Relaxed crystal structures

CuTa23N12 (Pm), no spin, relaxed in r2SCAN:
{"group": "Pm", "cell": {"a": 7.205, "b": 9.195, "c": 7.214, "beta": 93.9}, "sites": [["Cu", "1a", 0.2761, 0, 0.9019], ["Ta", "1a", 0.7885, 0, 0.4608], ["Ta", "2c", 0.2885, 0.331, 0.957], ["Ta", "2c", 0.7902, 0.3332, 0.4579], ["Ta", "2c", 0.5361, 0.1672, 0.7122], ["Ta", "2c", 0.0344, 0.1649, 0.2016], ["Ta", "1b", 0.5387, 0.5, 0.7068], ["Ta", "1b", 0.0423, 0.5, 0.2071], ["Ta", "1a", 0.6928, 0, 0.0366], ["Ta", "1a", 0.2084, 0, 0.529], ["Ta", "2c", 0.7144, 0.3358, 0.0439], ["Ta", "2c", 0.2095, 0.3326, 0.5424], ["Ta", "2c", 0.4644, 0.168, 0.2915], ["Ta", "2c", 0.963, 0.165, 0.7964], ["Ta", "1b", 0.4586, 0.5, 0.2952], ["Ta", "1b", 0.9598, 0.5, 0.7905], ["N", "1a", -0.0177, 0, 0.0022], ["N", "1a", 0.5008, 0, 0.5034], ["N", "1b", 0.2497, 0.5, 0.7502], ["N", "1b", 0.7511, 0.5, 0.2532], ["N", "2c", 0.248, 0.3306, 0.2494], ["N", "2c", 0.75, 0.332, 0.75], ["N", "2c", 0.5006, 0.1746, 0.0033], ["N", "2c", -0.0014, 0.1673, 0.499]]}

Ti8N5 (Pmm2), no spin, relaxed in r2SCAN:
{"group": "Pmm2", "cell": {"a": 6.021, "b": 8.255, "c": 9.101}, "sites": [["Ti", "2g", 0, 0.2518, 0], ["Ti", "2g", 0, 0.2512, 0.3163], ["Ti", "2g", 0, 0.2491, 0.6795], ["Ti", "2h", 0.5, 0.2577, 0.0001], ["Ti", "2h", 0.5, 0.2477, 0.3178], ["Ti", "2h", 0.5, 0.2509, 0.6825], ["Ti", "2e", 0.2568, 0, 0.5023], ["Ti", "2e", 0.2488, 0, 0.8178], ["Ti", "2e", 0.2615, 0, 0.1726], ["Ti", "2f", 0.2514, 0.5, 0.5002], ["Ti", "2f", 0.2487, 0.5, 0.817], ["Ti", "2f", 0.2496, 0.5, 0.1831], ["N", "1a", 0, 0, 0.6585], ["N", "1b", 0, 0.5, 0.337], ["N", "1b", 0, 0.5, 0.6621], ["N", "1c", 0.5, 0, 0.3383], ["N", "1c", 0.5, 0, 0.6636], ["N", "1d", 0.5, 0.5, 0.3374], ["N", "1d", 0.5, 0.5, 0.6623], ["N", "4i", 0.2494, 0.2501, 0.836], ["N", "4i", 0.2497, 0.2502, 0.1627]]}

Ti18N11 (P3), no spin, relaxed in r2SCAN:
{"group": "P3", "cell": {"a": 5.169, "c": 14.429}, "sites": [["Ti", "3d", 0.3319, 0.0004, 0.25], ["Ti", "3d", 0.6765, -0.0005, 0.7478], ["Ti", "3d", 0.9899, 0.3335, 0.5813], ["Ti", "3d", 0.3526, 0.3438, 0.0815], ["Ti", "3d", 0.6565, 0.6663, 0.9144], ["Ti", "3d", 0.0104, 0.6683, 0.4151], ["N", "1a", 0, 0, 0.3333], ["N", "1a", 0, 0, 0.6572], ["N", "1a", 0, 0, 0.8379], ["N", "1c", "2/3", "1/3", 0.4907], ["N", "1c", "2/3", "1/3", 0.6717], ["N", "1c", "2/3", "1/3", 0.9914], ["N", "1c", "2/3", "1/3", 0.1719], ["N", "1b", "1/3", "2/3", 0.8238], ["N", "1b", "1/3", "2/3", 0.0036], ["N", "1b", "1/3", "2/3", 0.3252], ["N", "1b", "1/3", "2/3", 0.5053]]}

Ti3N2 (Pbcn), relaxed in r2SCAN:
{"group": "Pbcn", "cell": {"a": 7.738, "b": 5.261, "c": 5.456}, "sites": [["Ti", "8d", 0.8354, 0.6059, 0.0877], ["Ti", "4c", 0, 0.0504, 0.25], ["N", "8d", 0.0934, 0.7404, 0.0478]]}

Mg3N2 (Pbcn), no spin, relaxed in r2SCAN:
{"group": "Pbcn", "cell": {"a": 7.801, "b": 5.411, "c": 5.505}, "sites": [["Mg", "8d", 0.8486, 0.6071, 0.1053], ["Mg", "4c", 0, 0.0436, 0.25], ["N", "8d", 0.1124, 0.7526, 0.0292]]}

Mg3N2 (R-3c), no spin, relaxed in r2SCAN:
{"group": "R-3c", "cell": {"a": 5.386, "c": 14.276}, "sites": [["Mg", "18e", 0.2989, 0, 0.25], ["N", "12c", 0, 0, 0.1449]]}

Ti3N2 (Cmcm), relaxed in r2SCAN:
{"group": "Cmcm", "cell": {"a": 4.161, "b": 12.789, "c": 4.224}, "sites": [["Ti", "4c", 0, 0.0887, 0.25], ["Ti", "4c", 0, 0.4201, 0.25], ["Ti", "4c", 0, 0.7406, 0.25], ["N", "4c", 0, 0.2504, 0.25], ["N", "4c", 0, 0.5832, 0.25]]}

CuTi36N24 (Pmmm), no spin, relaxed in r2SCAN:
{"group": "Pmmm", "cell": {"a": 9.079, "b": 9.19, "c": 8.29}, "sites": [["Cu", "1a", 0, 0, 0], ["Ti", "2q", 0, 0, 0.2811], ["Ti", "4w", 0.3334, 0, 0.2556], ["Ti", "2k", 0.1668, 0.5, 0], ["Ti", "2l", 0.1676, 0.5, 0.5], ["Ti", "1f", 0.5, 0.5, 0], ["Ti", "1h", 0.5, 0.5, 0.5], ["Ti", "4u", 0, 0.3181, 0.251], ["Ti", "8A", 0.3346, 0.317, 0.2502], ["Ti", "4y", 0.1716, 0.1902, 0], ["Ti", "4z", 0.1682, 0.1888, 0.5], ["Ti", "2o", 0.5, 0.1834, 0], ["Ti", "2p", 0.5, 0.1832, 0.5], ["N", "2m", 0, 0.3377, 0], ["N", "2n", 0, 0.3398, 0.5], ["N", "4y", 0.3357, 0.3395, 0], ["N", "4z", 0.3346, 0.3386, 0.5], ["N", "8A", 0.1677, 0.1654, 0.2527], ["N", "4v", 0.5, 0.1624, 0.2499]]}
